Relaxed structures from a DFT study of Al on Ru's site at the prismatic ⟨a⟩ edge dislocation in Ru (P63/mmc)

They can include metastable forms and reference structures, such as a clean host or a free molecule. Learned potentials proposed many of the starting structures, and made any amorphous part.

The defect in the dipole's cell (AlRu647), relaxed in PBEsol with the first 422 atoms held:
648
Lattice="36.5623 0 0 1.2785 27.9945 0 0 0 8.4954" pbc="T T T"
Ru 33.139 1.44 0.001
Ru 16.396 1.511 0.001
Ru 13.59 1.647 0.001
Ru 35.95 1.571 0.001
Ru 2.203 1.706 0.001
Ru 5.069 1.844 0.001
Ru 10.767 1.772 0.001
Ru 7.897 1.909 0.001
Ru 20.654 3.629 0.001
Ru 28.887 3.576 0.001
Ru 17.89 3.741 0.001
Ru 31.65 3.666 0.001
Ru 34.426 3.784 0.001
Ru 0.657 3.914 0.001
Ru 15.121 3.865 0.001
Ru 12.313 3.998 0.001
Ru 3.474 4.056 0.001
Ru 9.509 4.143 0.001
Ru 6.395 4.243 0.001
Ru 22.066 5.915 0.001
Ru 24.777 5.869 0.001
Ru 27.488 5.876 0.001
Ru 30.207 5.932 0.001
Ru 19.352 6 0.001
Ru 32.933 6.026 0.001
Ru 16.627 6.112 0.001
Ru 35.669 6.143 0.001
Ru 13.882 6.231 0.001
Ru 1.887 6.271 0.001
Ru 4.671 6.44 0
Ru 8.126 6.424 0.002
Ru 11.076 6.373 0.001
Ru 23.445 8.224 0.001
Ru 26.122 8.202 0.002
Ru 28.802 8.229 0.001
Ru 20.774 8.295 0.001
Ru 31.477 8.304 0.001
Ru 18.115 8.397 0.001
Ru 34.137 8.417 0.001
Ru 15.479 8.521 0.001
Ru 36.764 8.554 0.001
Ru 2.775 8.739 0.001
Ru 12.884 8.674 0.001
Ru 5.314 8.927 0
Ru 10.343 8.872 0.001
Ru 7.816 8.973 0
Ru 24.787 10.545 0.002
Ru 27.44 10.544 0.001
Ru 22.142 10.601 0.001
Ru 30.089 10.6 0.002
Ru 19.509 10.702 0.001
Ru 32.725 10.705 0.001
Ru 16.89 10.828 0.001
Ru 35.343 10.842 0.001
Ru 1.378 11.002 0.001
Ru 14.286 10.968 0.001
Ru 11.699 11.111 0
Ru 3.963 11.15 0
Ru 9.12 11.232 0
Ru 6.54 11.268 0
Ru 18.256 13.143 0.001
Ru 33.964 13.14 0.001
Ru 15.657 13.281 0.001
Ru 36.562 13.297 0.001
Ru 2.6 13.446 0.001
Ru 13.059 13.422 0.001
Ru 10.453 13.534 0
Ru 5.211 13.555 0
Ru 7.834 13.588 0
Ru 17.01 15.596 0.001
Ru 35.2 15.591 0.001
Ru 1.245 15.732 0.001
Ru 14.404 15.726 0.001
Ru 3.868 15.844 0.001
Ru 11.784 15.834 0.001
Ru 6.508 15.903 0
Ru 9.151 15.898 0
Ru 15.769 18.034 0.001
Ru 36.43 18.025 0.001
Ru 2.503 18.141 0.001
Ru 13.133 18.141 0.001
Ru 5.159 18.216 0.001
Ru 7.822 18.243 0
Ru 10.483 18.217 0.001
Ru 1.092 20.422 0.001
Ru 14.523 20.439 0.001
Ru 3.776 20.514 0.001
Ru 11.845 20.524 0.001
Ru 6.469 20.566 0.001
Ru 9.158 20.57 0.001
Ru 2.343 22.786 0.001
Ru 13.249 22.813 0.001
Ru 5.077 22.868 0.001
Ru 7.804 22.904 0.001
Ru 10.526 22.884 0.001
Ru 37.432 25.022 0.001
Ru 3.651 25.136 0.001
Ru 14.694 25.067 0.001
Ru 6.417 25.216 0.001
Ru 9.171 25.229 0.001
Ru 11.925 25.176 0.001
Ru 35.924 27.229 0.001
Ru 16.175 27.292 0.001
Ru 2.173 27.36 0.001
Ru 13.38 27.418 0.001
Ru 4.981 27.483 0.001
Ru 10.567 27.534 0.001
Ru 7.786 27.562 0.001
Ru 14.957 0.839 2.125
Ru 34.579 0.771 2.125
Ru 0.827 0.902 2.125
Ru 3.659 1.037 2.125
Ru 12.157 0.965 2.125
Ru 6.496 1.134 2.125
Ru 9.307 1.102 2.125
Ru 19.245 2.928 2.125
Ru 30.288 2.863 2.125
Ru 16.472 3.05 2.125
Ru 33.07 2.978 2.125
Ru 35.86 3.106 2.125
Ru 2.108 3.243 2.125
Ru 13.678 3.187 2.125
Ru 10.872 3.315 2.124
Ru 4.968 3.399 2.125
Ru 7.934 3.515 2.124
Ru 23.413 5.112 2.125
Ru 26.134 5.093 2.125
Ru 28.861 5.13 2.125
Ru 20.689 5.183 2.125
Ru 31.595 5.213 2.125
Ru 17.957 5.288 2.125
Ru 34.339 5.323 2.125
Ru 0.541 5.446 2.125
Ru 15.217 5.404 2.125
Ru 12.43 5.527 2.125
Ru 3.346 5.568 2.125
Ru 6.318 5.638 2.125
Ru 9.603 5.611 2.124
Ru 24.779 7.427 2.125
Ru 27.469 7.432 2.125
Ru 22.092 7.472 2.125
Ru 30.161 7.484 2.125
Ru 19.414 7.556 2.125
Ru 32.845 7.577 2.125
Ru 16.748 7.666 2.125
Ru 35.508 7.695 2.125
Ru 1.57 7.84 2.125
Ru 14.112 7.795 2.125
Ru 4.108 8.04 2.125
Ru 6.596 8.019 2.122
Ru 11.534 7.96 2.124
Ru 9.025 8.075 2.125
Ru 23.453 9.779 2.125
Ru 26.115 9.755 2.125
Ru 28.778 9.782 2.125
Ru 20.803 9.855 2.125
Ru 31.433 9.858 2.125
Ru 18.169 9.961 2.125
Ru 34.069 9.974 2.125
Ru 15.552 10.085 2.125
Ru 36.681 10.11 2.125
Ru 12.957 10.219 2.124
Ru 2.706 10.267 2.124
Ru 5.28 10.43 2.124
Ru 10.38 10.374 2.124
Ru 7.823 10.495 2.124
Ru 19.533 12.269 2.125
Ru 32.691 12.267 2.125
Ru 16.926 12.399 2.125
Ru 35.298 12.409 2.125
Ru 14.328 12.541 2.125
Ru 1.331 12.571 2.125
Ru 3.927 12.704 2.124
Ru 11.735 12.678 2.124
Ru 6.529 12.803 2.124
Ru 9.135 12.777 2.124
Ru 15.679 14.852 2.125
Ru 36.534 14.86 2.125
Ru 2.579 14.997 2.124
Ru 13.073 14.981 2.124
Ru 5.198 15.096 2.124
Ru 7.83 15.126 2.124
Ru 10.457 15.081 2.124
Ru 1.212 17.295 2.125
Ru 14.427 17.294 2.125
Ru 3.847 17.399 2.124
Ru 11.796 17.395 2.124
Ru 6.497 17.454 2.124
Ru 9.149 17.451 2.124
Ru 2.46 19.695 2.125
Ru 13.163 19.7 2.124
Ru 5.136 19.769 2.124
Ru 7.815 19.795 2.124
Ru 10.493 19.772 2.124
Ru 1.005 21.973 2.125
Ru 14.585 21.995 2.125
Ru 3.73 22.066 2.125
Ru 6.45 22.121 2.124
Ru 9.16 22.127 2.124
Ru 11.872 22.081 2.124
Ru 2.289 24.333 2.125
Ru 5.052 24.422 2.124
Ru 10.537 24.442 2.125
Ru 13.284 24.367 2.125
Ru 7.796 24.463 2.124
Ru 14.748 26.611 2.125
Ru 37.363 26.559 2.125
Ru 3.606 26.682 2.125
Ru 11.949 26.733 2.125
Ru 6.4 26.777 2.125
Ru 9.174 26.795 2.124
Ru 33.139 1.44 4.249
Ru 16.396 1.511 4.249
Ru 13.59 1.647 4.249
Ru 35.95 1.571 4.249
Ru 2.203 1.706 4.249
Ru 5.069 1.844 4.248
Ru 10.767 1.772 4.249
Ru 7.897 1.909 4.248
Ru 20.654 3.629 4.249
Ru 28.887 3.576 4.249
Ru 17.89 3.741 4.249
Ru 31.65 3.666 4.249
Ru 34.426 3.784 4.249
Ru 0.657 3.914 4.249
Ru 15.121 3.864 4.249
Ru 12.313 3.998 4.249
Ru 3.474 4.056 4.248
Ru 9.509 4.143 4.249
Ru 6.395 4.243 4.249
Ru 22.066 5.915 4.249
Ru 24.777 5.869 4.249
Ru 27.488 5.876 4.249
Ru 30.207 5.932 4.249
Ru 19.352 6 4.249
Ru 32.933 6.026 4.249
Ru 16.627 6.112 4.249
Ru 35.669 6.143 4.249
Ru 13.882 6.231 4.248
Ru 1.887 6.271 4.248
Ru 4.671 6.439 4.248
Ru 8.126 6.424 4.25
Ru 11.076 6.373 4.249
Ru 23.445 8.224 4.249
Ru 26.122 8.202 4.249
Ru 28.802 8.229 4.249
Ru 20.774 8.295 4.249
Ru 31.477 8.304 4.249
Ru 18.115 8.397 4.249
Ru 34.137 8.417 4.249
Ru 15.479 8.521 4.249
Ru 36.764 8.554 4.249
Ru 2.775 8.739 4.248
Ru 12.884 8.674 4.248
Ru 5.314 8.927 4.248
Ru 10.343 8.872 4.249
Ru 7.816 8.973 4.247
Ru 24.787 10.545 4.249
Ru 27.44 10.544 4.249
Ru 22.142 10.601 4.249
Ru 30.089 10.6 4.249
Ru 19.509 10.702 4.249
Ru 32.725 10.705 4.249
Ru 16.89 10.828 4.249
Ru 35.343 10.842 4.249
Ru 1.378 11.002 4.248
Ru 14.286 10.968 4.249
Ru 11.699 11.111 4.248
Ru 3.963 11.15 4.248
Ru 9.12 11.232 4.248
Ru 6.54 11.268 4.248
Ru 18.256 13.143 4.249
Ru 33.964 13.14 4.249
Ru 15.657 13.281 4.249
Ru 36.562 13.297 4.249
Ru 2.6 13.446 4.248
Ru 13.059 13.422 4.248
Ru 10.453 13.534 4.248
Ru 5.211 13.555 4.248
Ru 7.834 13.588 4.248
Ru 17.01 15.596 4.249
Ru 35.2 15.591 4.249
Ru 1.245 15.732 4.248
Ru 14.404 15.726 4.248
Ru 3.868 15.844 4.248
Ru 11.784 15.834 4.248
Ru 6.508 15.903 4.248
Ru 9.151 15.898 4.248
Ru 15.769 18.034 4.249
Ru 36.43 18.025 4.249
Ru 2.503 18.141 4.248
Ru 13.133 18.141 4.248
Ru 5.159 18.216 4.248
Ru 7.822 18.243 4.248
Ru 10.483 18.217 4.248
Ru 1.092 20.422 4.249
Ru 14.523 20.439 4.248
Ru 3.776 20.514 4.248
Ru 11.845 20.524 4.248
Ru 6.469 20.566 4.248
Ru 9.158 20.57 4.248
Ru 2.343 22.786 4.249
Ru 13.249 22.813 4.248
Ru 5.077 22.868 4.248
Ru 7.804 22.904 4.248
Ru 10.526 22.884 4.248
Ru 37.432 25.022 4.249
Ru 3.651 25.136 4.249
Ru 14.694 25.067 4.249
Ru 6.417 25.216 4.248
Ru 9.171 25.229 4.248
Ru 11.925 25.176 4.248
Ru 35.924 27.229 4.249
Ru 16.175 27.292 4.249
Ru 2.173 27.36 4.249
Ru 13.38 27.418 4.249
Ru 4.981 27.483 4.249
Ru 10.567 27.534 4.248
Ru 7.786 27.562 4.248
Ru 14.957 0.839 6.372
Ru 34.579 0.771 6.373
Ru 0.827 0.902 6.372
Ru 3.659 1.037 6.372
Ru 12.157 0.965 6.373
Ru 6.496 1.134 6.372
Ru 9.307 1.102 6.372
Ru 19.245 2.928 6.373
Ru 30.288 2.863 6.373
Ru 16.472 3.05 6.373
Ru 33.07 2.978 6.373
Ru 35.86 3.106 6.372
Ru 2.108 3.243 6.372
Ru 13.678 3.187 6.373
Ru 10.872 3.315 6.372
Ru 4.968 3.399 6.372
Ru 7.934 3.515 6.372
Ru 23.413 5.112 6.373
Ru 26.134 5.093 6.373
Ru 28.861 5.13 6.373
Ru 20.689 5.183 6.373
Ru 31.595 5.213 6.373
Ru 17.957 5.288 6.373
Ru 34.339 5.323 6.372
Ru 0.541 5.446 6.372
Ru 15.217 5.404 6.373
Ru 12.43 5.527 6.373
Ru 3.346 5.568 6.373
Ru 6.318 5.638 6.373
Ru 9.602 5.611 6.372
Ru 24.779 7.427 6.373
Ru 27.469 7.432 6.373
Ru 22.092 7.472 6.373
Ru 30.161 7.484 6.373
Ru 19.414 7.556 6.373
Ru 32.845 7.577 6.372
Ru 16.748 7.666 6.373
Ru 35.508 7.695 6.373
Ru 1.57 7.84 6.373
Ru 14.112 7.795 6.372
Ru 4.108 8.04 6.372
Ru 6.596 8.019 6.37
Ru 11.534 7.96 6.372
Ru 9.025 8.075 6.372
Ru 23.453 9.779 6.373
Ru 26.115 9.755 6.373
Ru 28.778 9.782 6.373
Ru 20.803 9.855 6.373
Ru 31.433 9.858 6.373
Ru 18.169 9.961 6.373
Ru 34.069 9.974 6.373
Ru 15.552 10.085 6.372
Ru 36.681 10.11 6.372
Ru 12.957 10.219 6.372
Ru 2.706 10.267 6.372
Ru 5.28 10.43 6.371
Ru 10.38 10.374 6.372
Ru 7.823 10.495 6.371
Ru 19.533 12.269 6.373
Ru 32.691 12.267 6.373
Ru 16.926 12.399 6.372
Ru 35.298 12.409 6.372
Ru 14.328 12.541 6.372
Ru 1.331 12.571 6.372
Ru 3.927 12.704 6.372
Ru 11.735 12.678 6.372
Ru 6.529 12.803 6.371
Ru 9.135 12.777 6.371
Ru 15.679 14.852 6.372
Ru 36.534 14.86 6.372
Ru 2.579 14.997 6.372
Ru 13.073 14.981 6.372
Ru 5.198 15.096 6.371
Ru 7.83 15.126 6.372
Ru 10.457 15.081 6.371
Ru 1.212 17.295 6.372
Ru 14.427 17.294 6.372
Ru 3.847 17.399 6.372
Ru 11.796 17.395 6.372
Ru 6.497 17.454 6.372
Ru 9.149 17.451 6.372
Ru 2.46 19.695 6.372
Ru 13.163 19.7 6.372
Ru 5.136 19.769 6.372
Ru 7.815 19.795 6.372
Ru 10.493 19.772 6.372
Ru 1.005 21.973 6.372
Ru 14.585 21.995 6.372
Ru 3.73 22.066 6.372
Ru 6.45 22.121 6.372
Ru 9.16 22.127 6.372
Ru 11.872 22.081 6.372
Ru 2.289 24.333 6.372
Ru 5.052 24.422 6.372
Ru 10.537 24.442 6.372
Ru 13.284 24.367 6.372
Ru 7.796 24.463 6.372
Ru 14.748 26.611 6.372
Ru 37.363 26.559 6.372
Ru 3.606 26.682 6.372
Ru 11.949 26.733 6.372
Ru 6.4 26.777 6.372
Ru 9.174 26.795 6.372
Ru 21.999 1.246 0.002
Ru 24.768 1.187 0.001
Ru 27.537 1.21 0.002
Ru 30.335 1.32 0.001
Ru 19.196 1.382 0
Ru 23.402 3.547 0.001
Ru 26.141 3.528 0.001
Ru 23.478 12.916 0.001
Ru 26.106 12.874 0.001
Ru 28.738 12.908 0.001
Ru 20.864 13.015 0.001
Ru 31.355 13.006 0.001
Ru 24.8 15.223 0.001
Ru 27.403 15.206 0.001
Ru 22.2 15.322 0.001
Ru 30.007 15.305 0.001
Ru 19.607 15.45 0.001
Ru 32.602 15.431 0.001
Ru 26.104 17.509 0.003
Ru 28.649 17.585 0
Ru 31.229 17.737 0.002
Ru 20.97 17.768 0.001
Ru 18.38 17.907 0.001
Ru 33.816 17.888 0.001
Ru 22.374 20.026 0.006
Ru 24.891 19.962 0.034
Ru 27.323 19.99 0.014
Ru 29.83 19.962 0.001
Ru 19.811 20.199 0.005
Ru 32.37 20.167 0.002
Ru 17.181 20.327 0
Ru 34.996 20.302 0.001
Ru 24.241 22.313 0.018
Ru 27.811 22.287 0.018
Ru 30.65 22.434 0.001
Ru 21.467 22.47 0.003
Ru 18.701 22.59 0.001
Ru 33.432 22.555 0.001
Ru 15.974 22.709 0.001
Ru 36.171 22.678 0.002
Ru 26.04 24.381 0.004
Ru 29.019 24.622 0.008
Ru 23.054 24.675 0.002
Ru 20.249 24.81 0.001
Ru 31.856 24.762 0.002
Ru 17.46 24.948 0.001
Ru 34.655 24.9 0.002
Ru 27.439 26.835 0
Ru 24.649 26.856 0
Ru 21.783 27.021 0
Ru 30.298 26.965 0.004
Ru 33.122 27.103 0.001
Ru 18.977 27.16 0.002
Ru 23.383 0.437 2.125
Ru 26.148 0.415 2.126
Ru 28.964 0.517 2.125
Ru 20.562 0.572 2.125
Ru 31.768 0.643 2.125
Ru 17.766 0.705 2.125
Ru 22.018 2.811 2.125
Ru 24.768 2.759 2.125
Ru 27.52 2.775 2.125
Ru 24.786 12.1 2.125
Ru 27.43 12.098 2.125
Ru 22.153 12.163 2.125
Ru 30.067 12.158 2.125
Ru 26.101 14.415 2.126
Ru 28.724 14.45 2.125
Ru 23.482 14.463 2.125
Ru 20.876 14.572 2.125
Ru 31.333 14.558 2.125
Ru 18.278 14.712 2.125
Ru 33.934 14.705 2.125
Ru 27.391 16.739 2.125
Ru 24.811 16.766 2.125
Ru 22.234 16.884 2.125
Ru 29.967 16.86 2.126
Ru 19.644 17.02 2.125
Ru 32.558 16.996 2.125
Ru 17.044 17.165 2.125
Ru 35.156 17.157 2.125
Ru 26.114 19.032 2.126
Ru 23.585 19.127 2.125
Ru 28.611 19.087 2.126
Ru 21.038 19.315 2.125
Ru 31.157 19.276 2.125
Ru 33.735 19.446 2.125
Ru 18.448 19.47 2.125
Ru 15.818 19.596 2.125
Ru 36.363 19.58 2.125
Ru 29.415 21.531 2.125
Ru 22.758 21.594 2.125
Ru 25.835 21.605 2.127
Ru 32.096 21.74 2.125
Ru 20.031 21.769 2.125
Ru 17.295 21.881 2.125
Ru 34.853 21.853 2.125
Ru 27.634 23.735 2.125
Ru 24.391 23.825 2.124
Ru 21.615 24.002 2.124
Ru 30.484 23.957 2.125
Ru 18.805 24.132 2.125
Ru 33.309 24.089 2.125
Ru 36.081 24.217 2.125
Ru 16.045 24.256 2.125
Ru 26.051 26.023 2.126
Ru 23.177 26.212 2.125
Ru 28.881 26.154 2.125
Ru 20.342 26.349 2.125
Ru 31.757 26.298 2.125
Ru 34.559 26.434 2.125
Ru 17.54 26.487 2.125
Ru 21.998 1.246 4.248
Ru 24.767 1.187 4.25
Ru 27.537 1.21 4.248
Ru 30.335 1.32 4.25
Ru 23.402 3.547 4.249
Ru 26.141 3.528 4.249
Ru 23.478 12.916 4.25
Ru 26.106 12.874 4.249
Ru 28.738 12.908 4.25
Ru 20.864 13.015 4.25
Ru 31.355 13.006 4.25
Ru 24.8 15.223 4.25
Ru 22.2 15.322 4.25
Ru 30.007 15.305 4.25
Ru 19.608 15.45 4.249
Ru 32.602 15.431 4.249
Ru 26.104 17.509 4.248
Ru 31.229 17.737 4.249
Ru 20.97 17.768 4.249
Ru 18.38 17.907 4.25
Ru 33.816 17.888 4.249
Ru 22.374 20.026 4.245
Ru 24.891 19.962 4.216
Ru 27.324 19.988 4.239
Ru 29.83 19.962 4.249
Ru 19.81 20.199 4.245
Ru 32.37 20.167 4.249
Ru 17.181 20.327 4.249
Ru 34.996 20.302 4.249
Ru 24.243 22.315 4.233
Ru 27.813 22.286 4.231
Ru 30.65 22.434 4.249
Ru 21.467 22.47 4.247
Ru 18.701 22.59 4.249
Ru 33.432 22.555 4.249
Ru 15.974 22.709 4.248
Ru 36.171 22.677 4.249
Ru 26.041 24.381 4.248
Ru 29.017 24.622 4.243
Ru 23.053 24.675 4.249
Ru 20.25 24.81 4.249
Ru 31.856 24.762 4.249
Ru 17.46 24.948 4.248
Ru 34.655 24.9 4.249
Ru 24.649 26.856 4.25
Ru 30.298 26.965 4.247
Ru 33.122 27.103 4.249
Ru 18.977 27.16 4.248
Ru 19.196 1.383 4.25
Ru 27.403 15.207 4.251
Ru 23.551 17.622 4.252
Ru 28.648 17.586 4.252
Ru 27.439 26.835 4.251
Ru 21.783 27.02 4.25
Ru 23.382 0.438 6.373
Ru 26.15 0.418 6.373
Ru 28.961 0.514 6.373
Ru 20.567 0.566 6.373
Ru 31.768 0.643 6.373
Ru 17.766 0.704 6.372
Ru 22.017 2.81 6.373
Ru 24.769 2.758 6.373
Ru 27.521 2.775 6.373
Ru 24.786 12.101 6.373
Ru 27.429 12.099 6.373
Ru 22.153 12.163 6.373
Ru 30.067 12.158 6.373
Ru 26.101 14.415 6.373
Ru 23.484 14.466 6.373
Ru 28.721 14.454 6.373
Ru 20.877 14.574 6.373
Ru 31.332 14.559 6.373
Ru 18.278 14.712 6.373
Ru 33.933 14.705 6.373
Ru 27.387 16.747 6.373
Ru 24.811 16.766 6.373
Ru 22.235 16.895 6.373
Ru 29.965 16.869 6.373
Ru 19.643 17.018 6.373
Ru 32.557 16.996 6.373
Ru 17.044 17.165 6.373
Ru 35.155 17.157 6.373
Ru 23.589 19.139 6.373
Ru 26.095 19.077 6.373
Ru 28.6 19.101 6.374
Ru 21.038 19.319 6.373
Ru 31.154 19.277 6.373
Ru 33.734 19.447 6.373
Ru 18.449 19.472 6.373
Ru 15.819 19.596 6.372
Ru 36.363 19.58 6.373
Ru 29.423 21.538 6.373
Ru 22.705 21.577 6.372
Al 25.994 21.659 6.372
Ru 32.097 21.74 6.373
Ru 20.035 21.77 6.373
Ru 17.293 21.881 6.373
Ru 34.854 21.853 6.373
Ru 24.426 23.8 6.372
Ru 27.647 23.757 6.373
Ru 21.615 23.997 6.373
Ru 30.483 23.957 6.373
Ru 18.804 24.132 6.372
Ru 33.31 24.09 6.373
Ru 36.08 24.217 6.373
Ru 16.046 24.256 6.373
Ru 26.046 26.017 6.373
Ru 23.183 26.198 6.372
Ru 28.894 26.153 6.373
Ru 20.338 26.349 6.373
Ru 31.755 26.3 6.373
Ru 34.56 26.434 6.373
Ru 17.541 26.487 6.372
Ru 23.551 17.623 8.494
